Relaxed structures from a DFT study of GeCl4 adsorbed on bare CoSi2(111), ending in a Si-Co-Si trilayer

They can include metastable forms and reference structures, such as a clean host or a free molecule. Learned potentials proposed many of the starting structures, and made any amorphous part.

A slab (Cl4Co27GeSi54), relaxed in r2SCAN+rVV10 with the first 27 atoms held:
86
Lattice="11.2586 0 0 -5.6293 9.7502 0 0 0 29" pbc="T T F"
Si 0 0 5
Si 3.753 0 5
Si 7.506 0 5
Si -1.876 3.25 5
Si 1.876 3.25 5
Si 5.629 3.25 5
Si -3.753 6.5 5
Si 0 6.5 5
Si 3.753 6.5 5
Co 0 2.167 5.766
Co 3.753 2.167 5.766
Co 7.506 2.167 5.766
Co -1.876 5.417 5.766
Co 1.876 5.417 5.766
Co 5.629 5.417 5.766
Co -3.753 8.667 5.766
Co 0 8.667 5.766
Co 3.753 8.667 5.766
Si 1.876 1.083 6.532
Si 5.629 1.083 6.532
Si 9.382 1.083 6.532
Si 0 4.333 6.532
Si 3.753 4.333 6.532
Si 7.506 4.333 6.532
Si -1.876 7.583 6.532
Si 1.876 7.583 6.532
Si 5.629 7.583 6.532
Si 0.006 2.162 8.041
Si 3.759 2.162 8.041
Si 7.512 2.159 8.041
Si -1.868 5.412 8.044
Si 1.883 5.414 8.041
Si 5.633 5.412 8.044
Si -3.747 8.666 8.044
Si 0.01 8.665 8.041
Si 3.755 8.665 8.041
Co 1.882 1.081 8.844
Co 5.636 1.079 8.844
Co 9.387 1.079 8.844
Co 0.008 4.328 8.844
Co 3.757 4.329 8.844
Co 7.512 4.325 8.841
Co -1.867 7.582 8.841
Co 1.883 7.58 8.844
Co 5.632 7.582 8.841
Si -1.869 3.245 9.633
Si 1.882 3.246 9.639
Si 5.633 3.245 9.633
Si -3.748 6.497 9.613
Si 0.007 6.496 9.633
Si 3.757 6.496 9.633
Si -5.624 9.748 9.634
Si -1.871 9.748 9.633
Si 1.882 9.746 9.639
Si 1.889 1.078 11.138
Si 5.642 1.075 11.139
Si 9.394 1.075 11.139
Si 0.015 4.324 11.138
Si 3.763 4.325 11.138
Si 7.518 4.321 11.138
Si -1.86 7.579 11.138
Si 1.889 7.577 11.139
Si 5.638 7.578 11.138
Co -1.865 3.242 11.927
Co 1.887 3.243 11.936
Co 5.639 3.243 11.929
Co -3.742 6.493 11.9
Co 0.012 6.493 11.927
Co 3.763 6.493 11.929
Co -5.619 9.744 11.929
Co -1.865 9.744 11.929
Co 1.887 9.743 11.935
Si 0.008 2.162 12.59
Si 3.76 2.162 12.591
Si 7.513 2.162 12.59
Si -1.87 5.413 12.569
Si 1.884 5.412 12.59
Si 5.639 5.413 12.571
Si -3.745 8.659 12.571
Si 0.007 8.662 12.59
Si 3.761 8.662 12.591
Cl 7.551 4.472 15.828
Cl -1.978 7.469 15.829
Cl 5.819 7.468 15.842
Ge -3.706 6.468 16.538
Cl -3.696 6.461 18.652

A slab (Cl4Co27GeSi54), relaxed in r2SCAN+rVV10 with the first 27 atoms held:
86
Lattice="11.2586 0 0 -5.6293 9.7502 0 0 0 29" pbc="T T F"
Si 0 0 5
Si 3.753 0 5
Si 7.506 0 5
Si -1.876 3.25 5
Si 1.876 3.25 5
Si 5.629 3.25 5
Si -3.753 6.5 5
Si 0 6.5 5
Si 3.753 6.5 5
Co 0 2.167 5.766
Co 3.753 2.167 5.766
Co 7.506 2.167 5.766
Co -1.876 5.417 5.766
Co 1.876 5.417 5.766
Co 5.629 5.417 5.766
Co -3.753 8.667 5.766
Co 0 8.667 5.766
Co 3.753 8.667 5.766
Si 1.876 1.083 6.532
Si 5.629 1.083 6.532
Si 9.382 1.083 6.532
Si 0 4.333 6.532
Si 3.753 4.333 6.532
Si 7.506 4.333 6.532
Si -1.876 7.583 6.532
Si 1.876 7.583 6.532
Si 5.629 7.583 6.532
Si 0.001 2.164 8.042
Si 3.758 2.163 8.046
Si 7.515 2.164 8.042
Si -1.871 5.414 8.039
Si 1.879 5.417 8.042
Si 5.638 5.417 8.042
Si -3.749 8.659 8.042
Si 0.006 8.66 8.042
Si 3.759 8.664 8.04
Co 1.878 1.078 8.842
Co 5.638 1.078 8.842
Co 9.387 1.079 8.846
Co 0.002 4.332 8.842
Co 3.758 4.335 8.842
Co 7.514 4.333 8.843
Co -1.871 7.577 8.843
Co 1.882 7.581 8.846
Co 5.634 7.581 8.846
Si -1.872 3.246 9.639
Si 1.879 3.248 9.619
Si 5.636 3.248 9.619
Si -3.748 6.498 9.639
Si 0.006 6.498 9.639
Si 3.758 6.501 9.64
Si -5.627 9.746 9.642
Si -1.871 9.745 9.622
Si 1.884 9.746 9.642
Si 1.883 1.073 11.139
Si 5.645 1.074 11.139
Si 9.393 1.076 11.141
Si 0.007 4.33 11.137
Si 3.764 4.333 11.139
Si 7.521 4.33 11.138
Si -1.866 7.573 11.138
Si 1.888 7.578 11.141
Si 5.639 7.579 11.141
Co -1.867 3.245 11.936
Co 1.884 3.246 11.908
Co 5.642 3.247 11.908
Co -3.743 6.495 11.937
Co 0.009 6.495 11.936
Co 3.762 6.495 11.939
Co -5.62 9.745 11.941
Co -1.867 9.741 11.912
Co 1.886 9.745 11.941
Si 3.76 2.163 12.549
Si 0.008 2.164 12.587
Si 7.511 2.164 12.587
Si -1.87 5.413 12.597
Si 1.882 5.412 12.586
Si 5.636 5.412 12.586
Si -3.745 8.664 12.591
Si 0.005 8.664 12.59
Si 3.759 8.663 12.6
Cl 3.775 4.223 15.838
Cl 2.048 1.228 15.917
Cl 5.508 1.228 15.916
Ge 3.778 2.244 16.597
Cl 3.781 2.302 18.711

A slab (Cl4Co27GeSi54), relaxed in r2SCAN+rVV10 with the first 27 atoms held:
86
Lattice="11.2586 0 0 -5.6293 9.7502 0 0 0 29" pbc="T T F"
Si 0 0 5
Si 3.753 0 5
Si 7.506 0 5
Si -1.876 3.25 5
Si 1.876 3.25 5
Si 5.629 3.25 5
Si -3.753 6.5 5
Si 0 6.5 5
Si 3.753 6.5 5
Co 0 2.167 5.766
Co 3.753 2.167 5.766
Co 7.506 2.167 5.766
Co -1.876 5.417 5.766
Co 1.876 5.417 5.766
Co 5.629 5.417 5.766
Co -3.753 8.667 5.766
Co 0 8.667 5.766
Co 3.753 8.667 5.766
Si 1.876 1.083 6.532
Si 5.629 1.083 6.532
Si 9.382 1.083 6.532
Si 0 4.333 6.532
Si 3.753 4.333 6.532
Si 7.506 4.333 6.532
Si -1.876 7.583 6.532
Si 1.876 7.583 6.532
Si 5.629 7.583 6.532
Si -0.003 2.174 8.046
Si 3.761 2.152 8.032
Si 7.492 2.166 8.039
Si -1.885 5.428 8.04
Si 1.873 5.428 8.033
Si 5.648 5.427 8.028
Si -3.726 8.641 8.043
Si -0.009 8.666 8.031
Si 3.744 8.661 8.045
Co 1.886 1.06 8.849
Co 9.38 1.09 8.828
Co 3.769 4.343 8.811
Co 7.503 4.334 8.836
Co 5.643 7.583 8.823
Co 5.612 1.071 8.858
Co -0.002 4.359 8.889
Co -1.846 7.576 8.9
Co 1.85 7.573 8.86
Si 1.903 3.251 9.468
Si 7.503 0.001 9.594
Si 5.638 3.246 9.616
Si 9.37 3.252 9.631
Si -3.749 6.497 9.643
Si 3.759 6.503 9.578
Si 5.618 9.739 9.614
Si 0.008 6.506 9.725
Si -1.878 9.736 9.69
Si 1.867 1.016 11.135
Si 5.623 1.087 11.132
Si 9.364 1.088 11.112
Si 3.781 4.341 11.086
Si 7.481 4.328 11.119
Si 1.904 7.575 11.14
Si 5.623 7.569 11.103
Si -0.035 4.389 11.195
Si -1.846 7.575 11.197
Co 1.844 3.222 11.699
Co 7.5 -0.001 11.88
Co 5.617 3.246 11.93
Co 9.368 3.262 11.933
Co -3.743 6.501 11.944
Co 3.755 6.485 11.866
Co 5.601 9.741 11.918
Co 3.706 0.003 12.054
Co 0.04 6.519 12.217
Si 3.718 2.24 12.425
Si -0.04 2.147 12.49
Si 1.966 5.322 12.536
Si 7.505 2.17 12.581
Si -1.945 5.381 12.594
Si 5.631 5.423 12.595
Si -3.87 8.622 12.568
Si 3.742 8.649 12.556
Si 0.056 8.726 12.557
Cl -1.139 9.44 14.26
Ge 0.289 6.505 14.46
Cl 1.963 4.657 14.7
Cl 1.537 7.824 15.641
Cl -1.143 5.802 15.911

A slab (Cl4Co27GeSi54), relaxed in r2SCAN+rVV10 with the first 27 atoms held:
86
Lattice="11.2586 0 0 -5.6293 9.7502 0 0 0 29" pbc="T T F"
Si 0 0 5
Si 3.753 0 5
Si 7.506 0 5
Si -1.876 3.25 5
Si 1.876 3.25 5
Si 5.629 3.25 5
Si -3.753 6.5 5
Si 0 6.5 5
Si 3.753 6.5 5
Co 0 2.167 5.766
Co 3.753 2.167 5.766
Co 7.506 2.167 5.766
Co -1.876 5.417 5.766
Co 1.876 5.417 5.766
Co 5.629 5.417 5.766
Co -3.753 8.667 5.766
Co 0 8.667 5.766
Co 3.753 8.667 5.766
Si 1.876 1.083 6.532
Si 5.629 1.083 6.532
Si 9.382 1.083 6.532
Si 0 4.333 6.532
Si 3.753 4.333 6.532
Si 7.506 4.333 6.532
Si -1.876 7.583 6.532
Si 1.876 7.583 6.532
Si 5.629 7.583 6.532
Si 0.032 2.157 8.038
Si 3.746 2.166 8.031
Si 7.484 2.186 8.044
Si 1.901 5.387 8.043
Si 5.621 5.425 8.025
Si -3.76 8.673 8.028
Si -0.024 8.684 8.047
Si 3.769 8.662 8.029
Si -1.903 5.428 8.054
Co 9.391 1.097 8.816
Co 0.007 4.323 8.809
Co 1.874 7.572 8.813
Co 5.63 7.587 8.827
Co 1.897 1.071 8.861
Co 5.613 1.1 8.934
Co 3.782 4.312 8.862
Co 7.473 4.336 8.88
Co -1.889 7.611 8.867
Si -0.006 6.49 9.546
Si 1.901 9.744 9.456
Si 0.007 0 9.617
Si 1.883 3.245 9.627
Si -1.876 3.255 9.56
Si 3.767 6.488 9.609
Si 7.493 6.511 9.636
Si 3.736 0.006 9.712
Si 5.63 3.259 9.719
Si 1.857 1.071 11.148
Si 9.391 1.087 11.106
Si -0.011 4.327 11.091
Si 3.764 4.338 11.15
Si 1.908 7.519 11.088
Si 5.611 7.612 11.095
Si 5.58 1.127 11.235
Si 7.464 4.359 11.18
Si -1.904 7.609 11.153
Co 1.85 9.722 11.693
Co 9.358 3.259 11.834
Co -0.007 6.489 11.822
Co 11.223 0.027 11.929
Co 1.851 3.267 11.925
Co -3.765 6.526 11.935
Co 3.743 6.494 11.917
Co 3.705 0.03 12.105
Co 5.631 3.261 12.215
Si 0.059 8.605 12.44
Si -1.876 5.413 12.508
Si 3.732 8.661 12.494
Si 7.58 2.087 12.556
Si -0.028 2.195 12.559
Si 3.647 2.235 12.565
Si 1.851 5.428 12.56
Si 5.607 5.541 12.583
Si -3.875 8.649 12.598
Cl -0.95 9.233 14.231
Ge 5.84 3.414 14.442
Cl 7.699 1.6 14.716
Cl 6.997 4.781 15.651
Cl 4.427 2.676 15.898

A slab (Cl4Co27GeSi54), relaxed in r2SCAN+rVV10 with the first 27 atoms held:
86
Lattice="11.2586 0 0 -5.6293 9.7502 0 0 0 29" pbc="T T F"
Si 0 0 5
Si 3.753 0 5
Si 7.506 0 5
Si -1.876 3.25 5
Si 1.876 3.25 5
Si 5.629 3.25 5
Si -3.753 6.5 5
Si 0 6.5 5
Si 3.753 6.5 5
Co 0 2.167 5.766
Co 3.753 2.167 5.766
Co 7.506 2.167 5.766
Co -1.876 5.417 5.766
Co 1.876 5.417 5.766
Co 5.629 5.417 5.766
Co -3.753 8.667 5.766
Co 0 8.667 5.766
Co 3.753 8.667 5.766
Si 1.876 1.083 6.532
Si 5.629 1.083 6.532
Si 9.382 1.083 6.532
Si 0 4.333 6.532
Si 3.753 4.333 6.532
Si 7.506 4.333 6.532
Si -1.876 7.583 6.532
Si 1.876 7.583 6.532
Si 5.629 7.583 6.532
Si 0 2.187 8.044
Si 3.742 2.169 8.034
Si 7.514 2.169 8.039
Si -1.873 5.415 8.028
Si 1.855 5.402 8.037
Si 5.649 5.414 8.043
Si -3.733 8.652 8.042
Si -0.002 8.651 8.034
Si 3.749 8.665 8.053
Co 1.874 1.077 8.826
Co 5.628 1.082 8.816
Co 3.749 4.338 8.816
Co 5.64 7.582 8.836
Co 9.387 1.101 8.863
Co -0.02 4.346 8.892
Co 7.533 4.321 8.861
Co -1.853 7.564 8.862
Co 1.859 7.558 8.854
Si 1.876 3.246 9.612
Si 5.63 3.251 9.57
Si -3.745 6.496 9.628
Si 3.757 6.498 9.611
Si -5.626 9.747 9.632
Si -1.885 9.74 9.604
Si 1.873 9.744 9.557
Si -1.866 3.251 9.71
Si 0 6.493 9.707
Si 1.884 1.073 11.11
Si 5.574 1.073 11.086
Si 3.772 4.325 11.096
Si 7.504 4.306 11.145
Si 1.863 7.555 11.149
Si 5.639 7.581 11.128
Si 9.387 1.096 11.154
Si 0 4.337 11.191
Si -1.858 7.578 11.151
Co 1.86 9.744 11.826
Co 5.624 3.232 11.854
Co 1.892 3.254 11.897
Co 3.754 6.495 11.901
Co 7.507 6.484 11.924
Co -1.892 9.735 11.906
Co 5.621 9.749 11.937
Co -1.847 3.26 12.097
Co 0.019 6.5 12.193
Si 7.409 2.101 12.53
Si -1.918 5.467 12.538
Si -0.003 8.745 12.536
Si 3.748 8.659 12.534
Si 0.103 2.127 12.57
Si 3.751 2.159 12.575
Si 1.96 5.371 12.568
Si 5.615 5.406 12.563
Si -3.774 8.662 12.595
Cl 8.542 2.723 14.242
Ge 0.037 6.534 14.533
Cl -0.001 4.574 15.507
Cl -1.618 7.536 15.538
Cl 1.756 7.476 15.495

A slab (Cl4Co27GeSi54), relaxed in rev-vdW-DF2 with the first 27 atoms held:
86
Lattice="11.3464 0 0 -5.6732 9.8263 0 0 0 29.2262" pbc="T T F"
Si 0 0 5.039
Si 3.782 0 5.039
Si 7.564 0 5.039
Si -1.891 3.275 5.039
Si 1.891 3.275 5.039
Si 5.673 3.275 5.039
Si -3.782 6.551 5.039
Si 0 6.551 5.039
Si 3.782 6.551 5.039
Co 0 2.184 5.811
Co 3.782 2.184 5.811
Co 7.565 2.184 5.811
Co -1.891 5.459 5.811
Co 1.891 5.459 5.811
Co 5.673 5.459 5.811
Co -3.782 8.735 5.811
Co 0 8.735 5.811
Co 3.782 8.735 5.811
Si 1.891 1.091 6.583
Si 5.673 1.091 6.583
Si 9.455 1.091 6.583
Si 0 4.367 6.583
Si 3.782 4.367 6.583
Si 7.564 4.367 6.583
Si -1.891 7.642 6.583
Si 1.891 7.642 6.583
Si 5.673 7.642 6.583
Si 0.004 2.18 8.102
Si 3.787 2.18 8.102
Si 7.568 2.177 8.102
Si -1.885 5.455 8.105
Si 1.895 5.457 8.102
Si 5.675 5.455 8.105
Si -3.778 8.734 8.105
Si 0.007 8.734 8.102
Si 3.783 8.733 8.102
Co 1.895 1.091 8.917
Co 5.678 1.089 8.917
Co 9.459 1.089 8.917
Co 0.006 4.364 8.917
Co 3.785 4.363 8.917
Co 7.568 4.361 8.914
Co -1.883 7.642 8.914
Co 1.895 7.641 8.917
Co 5.674 7.642 8.913
Si -1.886 3.272 9.725
Si 1.895 3.273 9.73
Si 5.676 3.272 9.725
Si -3.778 6.548 9.708
Si 0.005 6.547 9.725
Si 3.785 6.547 9.725
Si -5.669 9.825 9.725
Si -1.887 9.825 9.725
Si 1.895 9.823 9.73
Si 1.9 1.089 11.232
Si 5.683 1.086 11.233
Si 9.463 1.085 11.233
Si 0.011 4.36 11.232
Si 3.789 4.36 11.232
Si 7.573 4.357 11.231
Si -1.878 7.639 11.231
Si 1.9 7.638 11.233
Si 5.679 7.639 11.23
Co -1.883 3.269 12.037
Co 1.899 3.271 12.044
Co 5.68 3.269 12.037
Co -3.774 6.546 12.012
Co 0.009 6.546 12.037
Co 3.789 6.546 12.037
Co -5.666 9.822 12.037
Co -1.883 9.822 12.037
Co 1.899 9.821 12.043
Si 0.005 2.181 12.733
Si 3.786 2.181 12.733
Si 7.569 2.182 12.733
Si -1.888 5.457 12.714
Si 1.896 5.456 12.733
Si 5.68 5.457 12.714
Si -3.777 8.729 12.714
Si 0.004 8.731 12.733
Si 3.788 8.731 12.732
Cl 7.577 4.524 15.957
Cl -2.021 7.553 15.956
Cl 5.827 7.553 15.96
Ge -3.769 6.543 16.675
Cl -3.766 6.541 18.812

A slab (Cl4Co27GeSi54), relaxed in vdW-DF2 with the first 27 atoms held:
86
Lattice="11.6053 0 0 -5.8027 10.0505 0 0 0 29.8932" pbc="T T F"
Si 0 0 5.154
Si 3.869 0 5.154
Si 7.737 0 5.154
Si -1.934 3.35 5.154
Si 1.934 3.35 5.154
Si 5.802 3.35 5.154
Si -3.869 6.7 5.154
Si 0 6.7 5.154
Si 3.869 6.7 5.154
Co 0 2.234 5.944
Co 3.869 2.234 5.944
Co 7.737 2.234 5.944
Co -1.934 5.584 5.944
Co 1.934 5.584 5.944
Co 5.802 5.584 5.944
Co -3.869 8.934 5.944
Co 0 8.934 5.944
Co 3.869 8.934 5.944
Si 1.934 1.116 6.733
Si 5.802 1.116 6.733
Si 9.671 1.116 6.733
Si 0 4.466 6.733
Si 3.869 4.466 6.733
Si 7.737 4.466 6.733
Si -1.934 7.817 6.733
Si 1.934 7.817 6.733
Si 5.802 7.817 6.733
Si 0.004 2.229 8.281
Si 3.875 2.229 8.281
Si 7.742 2.226 8.28
Si -1.927 5.58 8.284
Si 1.94 5.581 8.281
Si 5.807 5.579 8.284
Si -3.863 8.932 8.284
Si 0.009 8.932 8.28
Si 3.871 8.932 8.28
Co 1.94 1.115 9.125
Co 5.809 1.113 9.126
Co 9.675 1.113 9.126
Co 0.007 4.463 9.125
Co 3.872 4.463 9.125
Co 7.742 4.459 9.122
Co -1.925 7.816 9.122
Co 1.94 7.815 9.126
Co 5.804 7.816 9.121
Si -3.864 6.697 9.947
Si -1.928 3.346 9.967
Si 1.939 3.347 9.972
Si 5.807 3.346 9.967
Si 0.006 6.697 9.967
Si 3.873 6.697 9.967
Si -5.798 10.049 9.967
Si -1.929 10.049 9.967
Si 1.94 10.047 9.974
Si 1.946 1.111 11.501
Si 5.817 1.108 11.502
Si 9.681 1.108 11.502
Si 0.014 4.459 11.501
Si 3.879 4.459 11.501
Si 7.749 4.455 11.499
Si -1.918 7.812 11.499
Si 1.947 7.812 11.502
Si 5.811 7.812 11.499
Co -1.923 3.341 12.322
Co 1.944 3.344 12.33
Co 5.813 3.341 12.323
Co -3.858 6.694 12.294
Co 0.013 6.695 12.322
Co 3.877 6.695 12.323
Co -5.794 10.046 12.322
Co -1.922 10.046 12.323
Co 1.945 10.044 12.333
Si -1.928 5.58 13.036
Si 5.809 5.58 13.037
Si -3.862 8.93 13.037
Si 0.007 2.231 13.059
Si 3.872 2.231 13.059
Si 7.743 2.232 13.063
Si 1.94 5.578 13.059
Si 0.004 8.929 13.063
Si 3.876 8.929 13.063
Cl 7.762 4.628 16.416
Cl -2.057 7.721 16.413
Cl 5.976 7.721 16.421
Ge -3.842 6.69 17.154
Cl -3.836 6.689 19.336

A slab (Cl4Co27GeSi54), relaxed in rev-vdW-DF2 with the first 27 atoms held:
86
Lattice="11.3464 0 0 -5.6732 9.8263 0 0 0 29.2262" pbc="T T F"
Si 0 0 5.039
Si 3.782 0 5.039
Si 7.564 0 5.039
Si -1.891 3.275 5.039
Si 1.891 3.275 5.039
Si 5.673 3.275 5.039
Si -3.782 6.551 5.039
Si 0 6.551 5.039
Si 3.782 6.551 5.039
Co 0 2.184 5.811
Co 3.782 2.184 5.811
Co 7.565 2.184 5.811
Co -1.891 5.459 5.811
Co 1.891 5.459 5.811
Co 5.673 5.459 5.811
Co -3.782 8.735 5.811
Co 0 8.735 5.811
Co 3.782 8.735 5.811
Si 1.891 1.091 6.583
Si 5.673 1.091 6.583
Si 9.455 1.091 6.583
Si 0 4.367 6.583
Si 3.782 4.367 6.583
Si 7.564 4.367 6.583
Si -1.891 7.642 6.583
Si 1.891 7.642 6.583
Si 5.673 7.642 6.583
Si 0.007 2.156 8.103
Si 3.796 2.169 8.102
Si 7.545 2.177 8.106
Si -1.904 5.468 8.112
Si 1.915 5.46 8.107
Si 5.667 5.463 8.086
Si -3.776 8.737 8.088
Si 3.785 8.736 8.088
Si 0.003 8.755 8.103
Co 1.91 1.075 8.931
Co 9.438 1.081 8.922
Co 0.01 4.354 8.872
Co 3.807 4.351 8.931
Co 7.537 4.367 8.93
Co 5.678 7.644 8.888
Co -1.885 7.67 8.923
Co 1.897 7.661 8.908
Co 5.675 1.085 8.998
Si -0.001 0.002 9.698
Si -1.89 3.278 9.655
Si 1.898 3.271 9.698
Si 0.004 6.544 9.656
Si 3.793 6.548 9.669
Si -3.779 6.563 9.682
Si 3.781 0.002 9.791
Si 5.679 3.265 9.769
Si 1.893 9.815 9.774
Si 1.882 1.069 11.228
Si 9.445 1.081 11.217
Si 3.828 4.349 11.241
Si 0.002 4.356 11.172
Si 7.525 4.411 11.234
Si 1.933 7.615 11.197
Si -1.89 7.651 11.222
Si 5.677 7.669 11.161
Si 5.69 1.063 11.304
Co 9.444 3.293 11.95
Co 11.322 0.023 12.029
Co 1.879 3.279 12.014
Co 0.011 6.526 11.954
Co 3.793 6.524 11.978
Co -3.774 6.581 11.999
Co 3.751 0.011 12.185
Co 5.696 3.202 12.231
Co 1.896 9.753 12.152
Si 3.695 2.225 12.649
Si 0.022 8.612 12.648
Si -0.022 2.216 12.686
Si 7.657 2.214 12.669
Si -1.879 5.451 12.651
Si 1.875 5.453 12.671
Si 5.681 5.609 12.721
Si -3.891 8.715 12.688
Si 3.862 8.655 12.654
Cl 7.763 0.826 14.369
Ge 5.723 3.819 14.44
Cl -1.106 9.295 14.391
Cl 4.056 3.64 15.845
Cl 7.427 4.069 15.789

A slab (Cl4Co27GeSi54), relaxed in vdW-DF2 with the first 27 atoms held:
86
Lattice="11.6053 0 0 -5.8027 10.0505 0 0 0 29.8932" pbc="T T F"
Si 0 0 5.154
Si 3.869 0 5.154
Si 7.737 0 5.154
Si -1.934 3.35 5.154
Si 1.934 3.35 5.154
Si 5.802 3.35 5.154
Si -3.869 6.7 5.154
Si 0 6.7 5.154
Si 3.869 6.7 5.154
Co 0 2.234 5.944
Co 3.869 2.234 5.944
Co 7.737 2.234 5.944
Co -1.934 5.584 5.944
Co 1.934 5.584 5.944
Co 5.802 5.584 5.944
Co -3.869 8.934 5.944
Co 0 8.934 5.944
Co 3.869 8.934 5.944
Si 1.934 1.116 6.733
Si 5.802 1.116 6.733
Si 9.671 1.116 6.733
Si 0 4.466 6.733
Si 3.869 4.466 6.733
Si 7.737 4.466 6.733
Si -1.934 7.817 6.733
Si 1.934 7.817 6.733
Si 5.802 7.817 6.733
Si 0.01 2.232 8.261
Si 3.859 2.232 8.288
Si 7.733 2.25 8.287
Si 1.972 5.543 8.292
Si -1.966 5.566 8.302
Si 5.79 5.595 8.273
Si -3.888 8.947 8.283
Si 3.89 8.93 8.268
Si -0.014 8.95 8.297
Co 1.915 1.128 9.105
Co 9.695 1.127 9.085
Co 0.013 4.446 9.075
Co -1.946 7.812 9.139
Co 1.949 7.797 9.082
Co 5.8 7.822 9.117
Co 5.812 1.137 9.24
Co 3.908 4.439 9.174
Co 7.696 4.462 9.192
Si 1.986 10.033 9.715
Si -1.921 3.345 9.837
Si 0.017 6.678 9.763
Si -0.002 0.003 9.935
Si 3.83 0.005 9.868
Si 1.932 3.353 9.944
Si 3.874 6.692 9.94
Si 7.708 6.71 9.956
Si 5.8 3.362 10.07
Si -0.018 4.452 11.436
Si 1.853 1.14 11.458
Si 9.679 1.135 11.452
Si 1.908 7.797 11.471
Si -2.027 7.857 11.547
Si 5.758 7.87 11.463
Si 3.887 4.463 11.553
Si 7.643 4.506 11.587
Si 5.725 1.237 11.674
Co 7.674 0.017 11.991
Co -0.063 6.7 12.076
Co 3.798 0.048 12.197
Co 9.623 3.383 12.166
Co 11.547 0.038 12.32
Co 1.892 3.386 12.314
Co 3.807 6.724 12.311
Co 7.668 6.742 12.331
Co 5.795 3.391 12.736
Si -1.971 5.606 12.919
Si 1.854 5.623 12.939
Si -0.048 8.932 12.878
Si 3.81 8.96 12.926
Si 3.718 2.22 13.022
Si 7.815 2.159 12.981
Si -0.038 2.272 12.996
Si 5.721 5.754 13.043
Si -3.93 8.984 13.037
Cl 0.038 8.866 15.005
Cl 8.207 1.694 15.114
Ge 5.884 3.524 15.083
Cl 6.998 4.959 16.392
Cl 4.566 2.479 16.555
